Relaxed structures from a DFT study of Ni substituting for Al at the asymmetric 35.4° grain boundary (1 -4 1)/(-11 -4 5) (Σ27) in CsCl-type NiAl

They can include metastable forms and reference structures, such as a clean host or a free molecule. Learned potentials proposed many of the starting structures, and made any amorphous part.

A form of the boundary (Al131Ni147), relaxed in r2SCAN:
278
Lattice="9.498 0 0.0011 -4.3173 10.99 0.0025 -0.053 4.6128 31.6621" pbc="T T T"
Al 0.846 1.836 0.015
Ni 5.581 1.84 0.03
Ni -2.159 5.495 0
Al 2.59 5.495 0
Ni -2.978 8.122 0.634
Al 1.745 8.138 0.647
Ni 3.035 0.831 0.702
Al 7.758 0.804 0.676
Al -0.016 4.479 0.681
Ni 4.728 4.473 0.705
Ni 2.144 3.478 1.348
Al -0.833 7.108 1.325
Ni 3.895 7.114 1.331
Ni -3.866 10.786 1.344
Al 6.876 3.471 1.379
Al 0.861 10.777 1.357
Ni 1.292 6.099 2.004
Al 6.056 6.096 2.007
Al -1.696 9.767 2.015
Ni -0.486 2.464 2.075
Al 4.299 2.452 2.134
Ni 3.018 9.761 2.053
Ni 6.455 1.417 2.65
Al 5.246 8.735 2.625
Al 1.715 1.453 2.688
Ni -1.308 5.068 2.726
Al 3.43 5.087 2.724
Ni 0.48 8.727 2.683
Ni -2.082 7.691 3.326
Al 2.615 7.676 3.337
Al 0.837 4.106 3.364
Ni 5.588 4.124 3.391
Ni -0.451 11.385 3.399
Al 4.289 11.399 3.358
Ni 4.772 6.704 3.999
Ni -3.029 10.437 4
Ni 2.89 3.121 4.099
Al 0.041 6.687 4.085
Al 1.751 10.492 4.127
Al 7.627 2.966 4.183
Ni 0.388 2.083 4.632
Ni 3.998 9.243 4.562
Ni 5.118 2.1 4.73
Al -0.767 9.287 4.694
Al 6.885 5.694 4.751
Ni 2.159 5.658 4.864
Ni -0.518 4.653 5.317
Ni 1.455 8.279 5.287
Al 6.142 8.336 5.289
Al 2.541 1.134 5.417
Al 4.336 4.646 5.424
Ni -1.297 7.257 6.048
Ni 0.272 11.055 5.992
Al 5.007 11.129 5.988
Al 1.43 3.63 6.138
Al 3.559 7.281 6.088
Ni 6.357 3.739 6.186
Ni 2.752 10.149 6.323
Al 6.769 1.43 6.378
Ni -2.165 10.068 6.397
Ni 5.828 6.467 6.836
Al 0.969 6.492 6.932
Ni 8.89 2.529 7.132
Al 4.342 2.347 7.213
Ni 0.103 8.941 7.169
Ni 4.894 8.992 7.159
Ni 2.974 4.797 7.392
Al 7.88 4.944 7.425
Ni 1.329 10.993 8.095
Ni -3.462 11.163 8.092
Al 2.52 8.842 8.174
Ni -2.187 8.944 8.327
Al 5.224 4.722 8.387
Ni 0.534 4.667 8.478
Ni -0.915 6.933 8.457
Ni 3.88 6.873 8.464
Ni -1.108 11.509 8.478
Al 1.637 2.471 8.596
Ni 6.476 2.581 8.612
Al 3.648 11.453 8.662
Al 6.087 7.24 9.322
Ni 1.323 7.228 9.416
Al -0.037 9.388 9.393
Ni 4.783 9.373 9.454
Ni 3.847 3.057 9.575
Al 8.617 3.064 9.675
Ni 7.29 5.139 9.744
Al 2.585 5.183 9.685
Al 0.798 12.012 10.089
Ni -3.99 11.991 10.255
Ni 2.187 9.936 10.36
Al -2.578 9.992 10.35
Al 3.423 7.773 10.626
Al -0.055 5.687 10.677
Ni 4.75 5.652 10.737
Ni -1.37 7.832 10.688
Ni 1.249 3.515 10.907
Al 5.975 3.517 10.898
Al -1.724 12.458 11.086
Ni 3.001 12.455 11.093
Al 4.293 10.374 11.545
Ni -0.429 10.385 11.573
Al 0.86 8.247 11.696
Ni 5.61 8.261 11.709
Ni 2.108 6.115 11.898
Al 6.864 6.141 11.907
Al 3.421 4.002 12.026
Ni 8.152 4.022 12.034
Ni 4.722 1.91 12.335
Al -0.052 1.956 12.359
Ni -3.01 10.878 12.6
Al 1.738 10.85 12.599
Ni 3.005 8.745 12.839
Al -1.746 8.751 12.858
Ni -0.465 6.614 12.994
Al 4.284 6.608 13.007
Al 0.81 4.496 13.18
Ni 5.551 4.477 13.159
Ni 2.136 2.417 13.396
Al 6.875 2.404 13.416
Al -0.878 11.33 13.754
Ni 3.872 11.321 13.761
Ni 0.431 9.233 13.959
Al 5.171 9.221 13.958
Al 1.695 7.094 14.141
Ni 6.433 7.104 14.136
Ni 2.971 4.968 14.311
Al 7.716 4.979 14.317
Al 4.281 2.882 14.569
Ni 9.006 2.89 14.556
Al -3.465 11.798 14.846
Ni 1.296 11.792 14.854
Ni -2.17 9.697 15.084
Al 2.586 9.686 15.091
Al -0.89 7.571 15.261
Ni 3.865 7.565 15.272
Ni 0.373 5.448 15.428
Al 5.138 5.445 15.443
Al 1.685 3.349 15.671
Ni 6.442 3.348 15.674
Ni -1.311 12.263 15.987
Al 3.446 12.263 15.99
Al -0.007 10.167 16.218
Ni 4.758 10.163 16.233
Ni 1.267 8.047 16.389
Al 6.022 8.04 16.4
Al 2.545 5.926 16.569
Ni 7.301 5.914 16.577
Ni 3.836 3.819 16.807
Al 8.596 3.814 16.815
Ni -3.874 12.721 17.105
Al 0.851 12.73 17.092
Al -2.585 10.633 17.344
Ni 2.16 10.643 17.35
Ni -1.301 8.508 17.525
Al 3.436 8.518 17.52
Al -0.039 6.391 17.703
Ni 4.7 6.379 17.702
Ni 1.26 4.291 17.9
Al 6.009 4.282 17.907
Al -1.744 13.208 18.244
Ni 2.995 13.195 18.265
Ni -0.419 11.134 18.502
Al 4.322 11.115 18.481
Al 0.847 9.004 18.654
Ni 5.596 8.997 18.667
Ni 2.126 6.867 18.822
Al 6.877 6.861 18.803
Ni 8.141 4.733 19.061
Al 3.394 4.762 19.062
Ni 0.41 13.702 19.326
Al 5.184 13.656 19.302
Ni -3.02 11.59 19.627
Al 1.711 11.609 19.635
Al -1.733 9.47 19.754
Ni 3.023 9.496 19.763
Ni -0.478 7.351 19.951
Al 4.271 7.365 19.965
Al 0.838 5.238 20.116
Ni 5.561 5.227 20.088
Ni 2.13 3.157 20.568
Al 6.856 3.153 20.575
Al -0.844 12.095 20.763
Ni 3.883 12.096 20.753
Ni 0.381 9.96 20.924
Al 1.708 7.839 21.035
Ni 6.501 7.779 20.973
Al 5.187 9.924 20.984
Al 7.71 5.62 21.311
Ni 2.945 5.676 21.301
Ni 9.121 3.62 21.406
Al 4.334 3.599 21.571
Ni -2.159 10.473 21.917
Al 2.547 10.428 21.976
Al -3.485 12.547 21.986
Ni 1.285 12.555 22.086
Ni 0.348 6.239 22.207
Ni 3.809 8.383 22.245
Al 5.169 6.223 22.268
Al -0.956 8.372 22.339
Al 1.483 4.159 22.999
Ni -1.344 13.031 23.049
Al 3.495 13.141 23.065
Ni 6.239 4.102 23.183
Ni 1.251 8.738 23.197
Ni 6.046 8.679 23.204
Ni 4.598 10.945 23.182
Ni 7.318 6.668 23.334
Al -0.093 10.889 23.274
Al 2.611 6.769 23.487
Ni 8.593 4.448 23.569
Ni 3.802 4.618 23.566
Al -2.749 10.667 24.236
Ni 2.157 10.815 24.269
Al 0.79 13.265 24.447
Ni 0.238 6.619 24.502
Ni 5.029 6.671 24.492
Ni -3.759 13.083 24.529
Al 4.163 9.12 24.729
Ni -0.697 9.144 24.825
Ni 2.379 5.462 25.338
Ni 7.297 5.543 25.264
Al -1.637 14.182 25.283
Ni -1.225 11.873 25.475
Al 3.701 11.981 25.523
Al 1.572 8.331 25.573
Ni 6.429 8.354 25.613
Al 0.125 4.482 25.673
Ni 4.859 4.557 25.669
Al 0.795 10.966 26.237
Al 2.59 14.478 26.244
Ni 5.649 10.959 26.344
Al -1.01 7.276 26.372
Ni 3.676 7.332 26.374
Ni 2.972 9.954 26.796
Al -1.753 9.918 26.91
Ni 0.013 13.511 26.931
Al 5.899 6.325 26.967
Ni 4.744 13.528 27.029
Ni 1.134 6.369 27.099
Al 3.381 5.119 27.534
Al -2.495 12.646 27.478
Al 5.091 8.925 27.576
Ni 2.241 12.49 27.562
Ni 8.16 5.175 27.661
Ni 0.36 8.908 27.662
Al 0.842 4.213 28.303
Ni 5.583 4.226 28.262
Al 2.517 7.936 28.324
Ni 7.213 7.921 28.334
Ni -0.457 11.488 28.27
Al 4.295 11.506 28.297
Al 1.702 10.524 28.937
Ni 6.439 10.543 28.935
Al -0.114 6.877 29.036
Ni 4.651 6.884 28.977
Ni -1.324 14.194 29.011
Al 3.416 14.158 28.973
Al 0.833 13.159 29.527
Al 6.827 5.845 29.646
Ni 2.114 5.851 29.608
Ni 5.618 13.148 29.586
Al -0.924 9.515 29.653
Ni 3.839 9.512 29.656
Al 4.271 4.834 30.304
Ni 8.997 4.826 30.317
Ni 1.236 8.498 30.329
Al 5.965 8.503 30.336
Al -1.745 12.14 30.282
Ni 2.988 12.133 30.313
Al 3.387 7.473 31.014
Ni 8.11 7.489 31.026
Ni 0.403 11.139 30.955
Al 5.147 11.133 30.98
Al -2.626 14.808 30.985
Ni 2.097 14.78 30.959
Ni -0.45 13.772 31.631
Al 4.285 13.776 31.646

A form of the boundary (Al131Ni147), relaxed in r2SCAN:
278
Lattice="9.498 0 -0.0051 -4.3173 10.99 -0.0043 -0.114 4.4744 31.7061" pbc="T T T"
Al 0.845 1.836 0.014
Ni 5.595 1.839 0.017
Ni -2.159 5.495 0
Al 2.59 5.495 0
Ni -2.986 8.115 0.637
Ni 3.027 0.818 0.691
Al 7.768 0.81 0.673
Al -0.016 4.482 0.689
Ni 4.738 4.481 0.693
Al 1.747 8.136 0.66
Ni 2.131 3.481 1.344
Al -0.837 7.104 1.335
Ni 3.898 7.103 1.339
Al 6.885 3.476 1.38
Ni -3.871 10.789 1.358
Al 0.869 10.78 1.354
Al 4.281 2.46 2.046
Ni 1.296 6.098 2.037
Al 6.059 6.09 2.015
Al -1.708 9.759 2.018
Ni 3.034 9.765 2.047
Ni -0.473 2.463 2.077
Al 5.237 8.731 2.631
Al 1.731 1.448 2.693
Ni 6.453 1.447 2.667
Ni -1.298 5.069 2.743
Al 3.432 5.074 2.722
Ni 0.47 8.726 2.688
Ni -2.092 7.689 3.337
Al 0.841 4.1 3.387
Ni 5.593 4.089 3.422
Al 2.61 7.688 3.351
Ni -0.427 11.379 3.387
Al 4.295 11.408 3.372
Ni 4.753 6.687 3.992
Ni -3.036 10.425 4.011
Ni 2.927 3.114 4.136
Al 0.018 6.697 4.106
Al 1.792 10.437 4.098
Al 7.726 2.978 4.202
Ni 0.434 2.073 4.643
Ni 3.991 9.259 4.583
Al 5.065 2.088 4.675
Al -0.781 9.307 4.703
Ni 2.133 5.675 4.827
Al 6.904 5.677 4.766
Ni 1.422 8.32 5.304
Al 6.088 8.282 5.276
Al 2.531 1.093 5.443
Ni -0.452 4.655 5.404
Al 4.317 4.714 5.469
Ni 0.356 11.073 5.968
Al 5 11.153 6.038
Ni 6.345 3.69 6.115
Ni -1.342 7.288 6.069
Al 3.525 7.305 6.11
Al 1.535 3.56 6.209
Ni -2.24 9.984 6.393
Ni 2.748 10.15 6.377
Al 6.69 1.427 6.598
Ni 3.969 2.619 6.911
Ni 5.807 6.419 6.86
Al 0.888 6.51 6.906
Ni -0.609 2.502 7.154
Ni 0.062 8.948 7.208
Ni 4.897 8.995 7.174
Ni 2.892 5.084 7.312
Al 7.815 4.909 7.448
Al -1.026 11.41 8.035
Al 2.518 8.808 8.217
Ni 1.311 10.916 8.206
Ni -3.417 11.134 8.174
Al 5.107 4.594 8.304
Ni 0.506 4.63 8.425
Ni -2.19 8.959 8.409
Ni -0.957 6.902 8.493
Ni 3.908 6.894 8.519
Al 1.596 2.433 8.708
Ni 6.386 2.526 8.685
Al 3.645 11.397 8.728
Al 6.087 7.188 9.344
Ni 1.345 7.103 9.391
Ni 3.844 2.954 9.536
Al -0.012 9.23 9.471
Ni 4.797 9.316 9.497
Al 8.543 3.033 9.663
Al 2.574 5.064 9.659
Ni 7.186 5.07 9.746
Al 0.67 11.92 10.205
Ni -4.074 11.977 10.292
Ni 2.163 9.874 10.419
Al -2.566 10.052 10.428
Al -0.116 5.622 10.654
Ni 4.695 5.58 10.749
Al 3.392 7.714 10.666
Ni -1.437 7.793 10.741
Al 5.907 3.441 10.923
Ni 1.157 3.451 10.927
Ni -1.733 12.346 11.028
Ni 2.942 12.39 11.118
Al 4.265 10.317 11.586
Al 0.842 8.136 11.735
Ni -0.437 10.25 11.652
Ni 5.576 8.205 11.751
Ni 2.087 5.99 11.88
Al 6.811 6.067 11.925
Al 3.36 3.816 11.958
Ni 8.099 3.948 12.033
Ni 4.694 1.812 12.407
Al -0.084 1.882 12.391
Ni -3.056 10.818 12.672
Al 1.715 10.764 12.653
Al -1.792 8.671 12.914
Ni 2.983 8.673 12.879
Ni -0.512 6.524 13.002
Al 4.239 6.525 13.021
Al 0.762 4.407 13.184
Ni 5.48 4.393 13.165
Ni 2.098 2.304 13.394
Al 6.831 2.33 13.437
Al -0.919 11.247 13.772
Ni 3.839 11.256 13.816
Ni 0.402 9.141 14.001
Al 5.136 9.154 14.001
Al 1.662 6.997 14.148
Ni 6.379 7.018 14.171
Ni 2.93 4.859 14.278
Al 7.661 4.892 14.318
Al 4.235 2.796 14.594
Ni 8.952 2.806 14.581
Al -3.505 11.718 14.89
Ni 1.261 11.718 14.885
Ni -2.198 9.622 15.136
Al 2.552 9.614 15.142
Al -0.929 7.479 15.281
Ni 3.821 7.491 15.303
Ni 0.325 5.35 15.42
Al 5.08 5.357 15.456
Al 1.65 3.258 15.663
Ni 6.398 3.271 15.699
Ni -1.348 12.174 16.01
Al 3.4 12.188 16.046
Al -0.03 10.089 16.252
Ni 4.724 10.095 16.288
Ni 1.229 7.954 16.406
Al 5.979 7.967 16.428
Al 2.498 5.831 16.567
Ni 7.247 5.823 16.573
Ni 3.789 3.728 16.824
Al 8.554 3.727 16.819
Ni -3.903 12.64 17.127
Al 0.814 12.65 17.115
Al -2.611 10.553 17.391
Ni 2.12 10.587 17.431
Ni -1.329 8.427 17.538
Al 3.388 8.448 17.56
Al -0.087 6.291 17.708
Ni 4.648 6.304 17.708
Ni 1.211 4.19 17.893
Al 5.969 4.198 17.937
Al -1.782 13.116 18.272
Ni 2.952 13.141 18.315
Al 4.288 11.038 18.525
Ni -0.43 11.052 18.544
Al 0.811 8.92 18.688
Ni 5.562 8.921 18.706
Ni 2.067 6.772 18.83
Al 6.841 6.774 18.795
Ni 8.106 4.628 19.037
Al 3.335 4.681 19.056
Ni 0.356 13.634 19.302
Al 5.134 13.563 19.318
Ni -3.049 11.498 19.676
Al -1.761 9.378 19.784
Ni 2.963 9.456 19.829
Al 1.69 11.629 19.75
Ni -0.526 7.241 19.958
Al 4.208 7.31 19.974
Al 0.784 5.128 20.123
Ni 5.487 5.195 20.057
Ni 2.108 3.055 20.59
Ni 6.783 3.099 20.681
Al -0.857 12.004 20.786
Ni 3.893 11.994 20.781
Al 1.658 7.731 21.043
Ni 6.487 7.652 20.968
Ni 0.354 9.865 20.96
Al 5.166 9.823 21.055
Al 7.616 5.393 21.28
Ni 2.887 5.571 21.29
Ni 9.123 3.468 21.417
Al 4.38 3.526 21.504
Ni -2.136 10.376 21.963
Al 2.475 10.381 22.049
Al -3.493 12.413 22.046
Ni 0.253 6.129 22.211
Al 5.062 6.215 22.238
Ni 1.206 12.491 22.172
Ni 3.705 8.343 22.318
Al -1.038 8.257 22.365
Al 1.404 4.049 22.981
Ni -1.336 12.919 23.024
Al 3.454 13.012 23.001
Ni 6.007 8.543 23.216
Ni 1.142 8.551 23.19
Ni 7.239 6.487 23.3
Ni 4.544 10.815 23.284
Al -0.057 10.851 23.405
Ni 8.467 4.311 23.534
Ni 3.739 4.53 23.503
Al 2.532 6.638 23.492
Al 6.076 4.036 23.674
Al -2.765 10.536 24.261
Ni 2.158 10.361 24.397
Ni 0.153 6.451 24.534
Ni 4.988 6.497 24.501
Ni 5.659 12.943 24.554
Al 4.162 8.935 24.803
Ni -0.757 9.026 24.849
Ni 1.081 12.826 24.798
Al -1.64 14.018 25.111
Ni 2.302 5.295 25.332
Ni 7.29 5.461 25.315
Al 3.515 11.885 25.5
Al 1.525 8.14 25.599
Ni 6.392 8.157 25.639
Ni -1.295 11.756 25.594
Al 0.05 4.292 25.671
Ni 4.694 4.372 25.74
Al 0.733 10.731 26.24
Ni 5.502 10.79 26.305
Al 2.519 14.353 26.266
Ni 3.628 7.125 26.405
Al -1.039 7.164 26.433
Al -1.855 9.768 26.943
Ni 2.916 9.77 26.882
Al 5.831 6.138 27.005
Al -0.015 13.357 27.034
Ni 1.059 6.186 27.126
Ni 4.616 13.372 27.065
Al -2.676 12.467 27.507
Al 3.257 5.008 27.611
Al 5.031 8.748 27.603
Ni 2.123 12.331 27.573
Ni 8.085 5.02 27.698
Ni 0.297 8.758 27.717
Al 0.755 4.037 28.337
Ni 5.477 4.067 28.322
Al 4.209 11.345 28.322
Ni -0.543 11.356 28.287
Al 2.44 7.758 28.358
Ni 7.142 7.756 28.372
Ni 4.58 6.72 29.021
Al 1.618 10.372 28.986
Ni 6.348 10.376 28.965
Ni -1.403 13.998 29.042
Al 3.319 13.998 29.016
Al -0.187 6.714 29.078
Ni 5.523 12.982 29.632
Ni 2.016 5.68 29.662
Al 6.758 5.686 29.691
Ni 3.754 9.347 29.672
Al -1.01 9.355 29.693
Al 0.769 12.985 29.663
Al -1.835 11.969 30.329
Al 4.181 4.665 30.355
Ni 8.921 4.656 30.351
Ni 1.152 8.343 30.37
Al 5.887 8.341 30.373
Ni 2.919 11.964 30.365
Al 3.303 7.309 31.049
Ni 0.312 10.965 31.016
Al 5.065 10.963 31.02
Al -2.718 14.635 31.036
Ni 2.023 14.627 31.018
Ni 8.035 7.33 31.072
Ni -0.545 13.606 31.692
Al 4.205 13.609 31.695

A form of the boundary (Al131Ni147), relaxed in r2SCAN:
278
Lattice="9.498 0 -0.0042 -4.3173 10.99 -0.0071 -0.0268 4.6778 31.7334" pbc="T T T"
Al 0.842 1.837 0.017
Ni 5.588 1.846 0.019
Ni -2.159 5.495 0
Al 2.59 5.495 0
Al 1.749 8.135 0.649
Ni 3.027 0.834 0.701
Al 7.764 0.811 0.669
Al -0.013 4.478 0.692
Ni 4.734 4.478 0.69
Ni -2.986 8.109 0.651
Ni 2.146 3.478 1.349
Al -0.835 7.096 1.335
Ni 3.904 7.112 1.328
Al 0.863 10.782 1.35
Al 6.88 3.471 1.372
Ni -3.874 10.792 1.354
Ni 1.306 6.095 2.028
Al 6.051 6.086 2.016
Al -1.708 9.772 2.01
Ni 3.025 9.766 2.047
Ni -0.487 2.47 2.088
Al 4.31 2.457 2.106
Ni 6.465 1.425 2.638
Al 5.232 8.737 2.638
Al 1.719 1.46 2.694
Ni -1.312 5.034 2.741
Al 3.439 5.082 2.716
Ni 0.486 8.728 2.666
Ni -2.101 7.669 3.32
Al 2.617 7.695 3.34
Al 0.856 4.094 3.382
Ni 5.586 4.122 3.398
Ni -0.444 11.415 3.395
Al 4.295 11.406 3.366
Ni 4.744 6.691 4.017
Ni -3.044 10.46 4.014
Ni 2.95 3.105 4.106
Al 0.015 6.671 4.069
Al 1.773 10.503 4.113
Al 7.625 2.918 4.239
Al -0.835 9.327 4.594
Ni 3.976 9.267 4.587
Ni 0.414 2.088 4.654
Ni 5.174 2.093 4.69
Ni 2.17 5.682 4.806
Al 6.894 5.677 4.751
Ni 1.355 8.316 5.27
Al 6.095 8.303 5.259
Al 2.571 1.154 5.445
Ni -0.496 4.61 5.357
Al 4.331 4.635 5.465
Ni -1.31 7.3 6.024
Ni 0.29 11.039 5.957
Al 4.978 11.169 6.04
Al 3.503 7.326 6.136
Al 1.538 3.614 6.177
Ni 6.381 3.763 6.193
Ni -2.213 10.016 6.376
Ni 2.724 10.14 6.375
Al 6.551 1.455 6.538
Al 0.887 6.387 6.825
Ni 5.789 6.429 6.814
Ni 4.042 2.614 6.985
Al 0.04 8.976 7.146
Ni 8.885 2.518 7.154
Ni 4.958 9 7.182
Ni 2.924 5.108 7.327
Al 7.864 5.005 7.449
Al -1.012 11.461 8.085
Ni 1.301 10.866 8.201
Ni -3.398 11.173 8.164
Al 5.153 4.636 8.343
Al 2.686 8.882 8.296
Ni -2.077 9.055 8.438
Ni 0.519 4.683 8.505
Ni -0.851 6.995 8.502
Al 1.63 2.516 8.644
Ni 3.979 6.923 8.552
Ni 6.448 2.581 8.684
Al 3.665 11.487 8.702
Ni 1.456 7.088 9.246
Al 6.162 7.255 9.301
Ni 4.813 9.369 9.513
Ni 3.873 2.945 9.642
Al 8.603 3.092 9.684
Al 2.657 5.098 9.679
Al 0.119 9.216 9.673
Ni 7.294 5.156 9.772
Al 0.839 11.972 10.185
Ni -3.981 12.024 10.301
Ni 2.296 10.027 10.411
Al -2.576 10.003 10.468
Al -0.019 5.799 10.689
Al 3.332 7.792 10.705
Ni 4.761 5.686 10.77
Ni -1.449 7.826 10.763
Ni 1.246 3.532 10.933
Al 5.972 3.54 10.932
Al -1.73 12.466 11.208
Ni 3.034 12.495 11.152
Al 4.337 10.394 11.604
Ni 0.927 8.207 11.698
Ni -0.445 10.392 11.689
Ni 5.585 8.242 11.762
Ni 2.138 6.034 11.893
Ni 8.175 4.031 12.038
Al 6.853 6.13 11.951
Al 3.438 3.995 12.057
Ni 4.738 1.922 12.384
Al -0.033 1.971 12.408
Al 1.745 10.817 12.629
Ni -3.006 10.887 12.701
Al -1.722 8.743 12.913
Ni 3.054 8.783 12.902
Ni -0.475 6.617 13.008
Al 4.278 6.61 13.053
Al 0.81 4.508 13.206
Ni 5.549 4.481 13.211
Al 6.891 2.418 13.442
Ni 2.133 2.441 13.473
Ni 3.885 11.335 13.802
Al -0.873 11.353 13.832
Ni 0.445 9.245 13.983
Al 5.176 9.222 14.016
Al 1.687 7.128 14.088
Ni 6.434 7.104 14.191
Ni 2.962 4.985 14.345
Al 7.728 4.994 14.336
Al 4.281 2.898 14.622
Ni 9.014 2.899 14.588
Al -3.466 11.809 14.913
Ni 1.317 11.809 14.87
Ni -2.175 9.708 15.135
Al 2.598 9.702 15.144
Al -0.878 7.589 15.291
Ni 3.85 7.578 15.327
Ni 0.385 5.479 15.432
Al 5.129 5.461 15.498
Al 1.685 3.37 15.717
Ni 6.456 3.361 15.682
Al 3.455 12.272 16.02
Ni -1.317 12.28 16.056
Al 0.01 10.181 16.24
Ni 4.754 10.162 16.305
Ni 1.29 8.064 16.41
Al 6.017 8.053 16.446
Al 2.541 5.94 16.594
Ni 7.315 5.934 16.602
Al 8.606 3.832 16.824
Ni 3.823 3.832 16.867
Ni -3.874 12.742 17.149
Al 0.859 12.744 17.115
Al -2.588 10.648 17.401
Ni 2.178 10.657 17.393
Ni -1.294 8.537 17.546
Al 3.452 8.514 17.649
Al -0.036 6.42 17.721
Ni 4.695 6.396 17.754
Ni 1.254 4.306 17.935
Al 6.012 4.288 17.905
Al -1.751 13.224 18.295
Ni 3.007 13.201 18.264
Al 4.33 11.134 18.531
Ni -0.409 11.16 18.527
Al 0.862 9.032 18.684
Ni 5.615 9.025 18.729
Ni 2.086 6.858 18.835
Al 6.861 6.899 18.825
Ni 8.146 4.754 19.036
Al 3.395 4.825 19.108
Al 5.173 13.671 19.329
Ni 0.402 13.72 19.353
Ni -3.035 11.611 19.699
Al 1.702 11.646 19.68
Al -1.713 9.511 19.786
Ni 3.002 9.608 19.844
Ni 5.585 5.25 20.049
Ni -0.445 7.4 19.975
Ni 4.213 7.435 20.04
Al 0.802 5.248 20.133
Al 6.87 3.176 20.53
Ni 2.106 3.147 20.585
Al -0.832 12.102 20.805
Ni 3.894 12.11 20.804
Ni 6.589 7.816 20.975
Al 1.808 7.85 21.032
Al 5.159 9.843 21.048
Ni 0.379 9.956 20.967
Ni 2.843 5.614 21.326
Al 7.716 5.639 21.269
Ni 9.121 3.617 21.436
Al 4.301 3.669 21.552
Ni -2.154 10.486 21.966
Al 5.021 6.425 22.064
Al 2.483 10.544 22.058
Al -3.464 12.55 22.053
Ni 1.266 12.697 22.095
Ni 0.326 6.272 22.224
Al -1.022 8.387 22.436
Ni 3.684 8.553 22.491
Al 1.474 4.154 23.035
Ni -1.308 13.061 23.053
Al 3.51 13.126 23.094
Ni 5.99 8.647 23.235
Ni 1.161 8.719 23.185
Ni 4.621 10.959 23.233
Ni 7.216 6.587 23.299
Al 2.454 6.76 23.441
Al -0.013 11.006 23.394
Ni 3.839 4.776 23.536
Ni 8.538 4.468 23.574
Al 6.152 4.181 23.652
Al -2.724 10.636 24.288
Ni 2.216 10.533 24.41
Ni 0.182 6.642 24.555
Al 5.099 6.665 24.591
Ni -3.745 13.124 24.584
Ni 1.098 13.028 24.752
Ni -0.649 9.213 24.923
Al 4.252 9.255 24.912
Al -1.412 14.186 25.199
Ni 2.416 5.502 25.362
Ni 7.353 5.625 25.361
Ni -1.241 11.878 25.544
Al 1.637 8.316 25.601
Al 3.601 12.028 25.561
Al 0.162 4.473 25.697
Ni 6.45 8.342 25.713
Ni 4.849 4.603 25.781
Al 0.809 11.007 26.273
Al 2.569 14.487 26.292
Ni 5.636 11.032 26.381
Al -0.955 7.338 26.478
Ni 3.785 7.326 26.467
Ni 2.97 9.96 26.932
Al -1.754 9.965 26.987
Ni -0.034 13.549 27.048
Al 5.975 6.315 27.144
Ni 1.164 6.375 27.15
Ni 4.725 13.554 27.084
Al -2.486 12.724 27.498
Al 3.366 5.138 27.624
Ni 2.19 12.537 27.631
Ni 8.184 5.182 27.723
Ni 0.396 8.951 27.72
Al 5.125 8.97 27.669
Ni 5.584 4.227 28.342
Ni -0.447 11.519 28.339
Al 0.845 4.236 28.371
Al 2.523 7.946 28.398
Ni 7.241 7.972 28.417
Al 4.284 11.548 28.355
Al 1.701 10.559 29.021
Ni 6.452 10.608 28.996
Al 3.421 14.181 29.044
Al -0.092 6.905 29.099
Ni 4.654 6.914 29.071
Ni -1.326 14.217 29.099
Al 0.83 13.185 29.632
Ni 5.627 13.172 29.649
Ni 2.115 5.876 29.69
Al 6.848 5.87 29.727
Ni 3.834 9.546 29.709
Al -0.911 9.556 29.722
Al 4.277 4.86 30.387
Ni 9.014 4.85 30.383
Ni 1.235 8.53 30.409
Al 5.975 8.545 30.402
Al -1.74 12.17 30.365
Ni 2.993 12.164 30.388
Ni 0.406 11.164 31.047
Al 5.153 11.164 31.045
Ni 2.112 14.808 31.036
Al 3.39 7.507 31.089
Ni 8.126 7.533 31.086
Al -2.624 14.831 31.068
Ni -0.448 13.796 31.718
Al 4.298 13.804 31.72
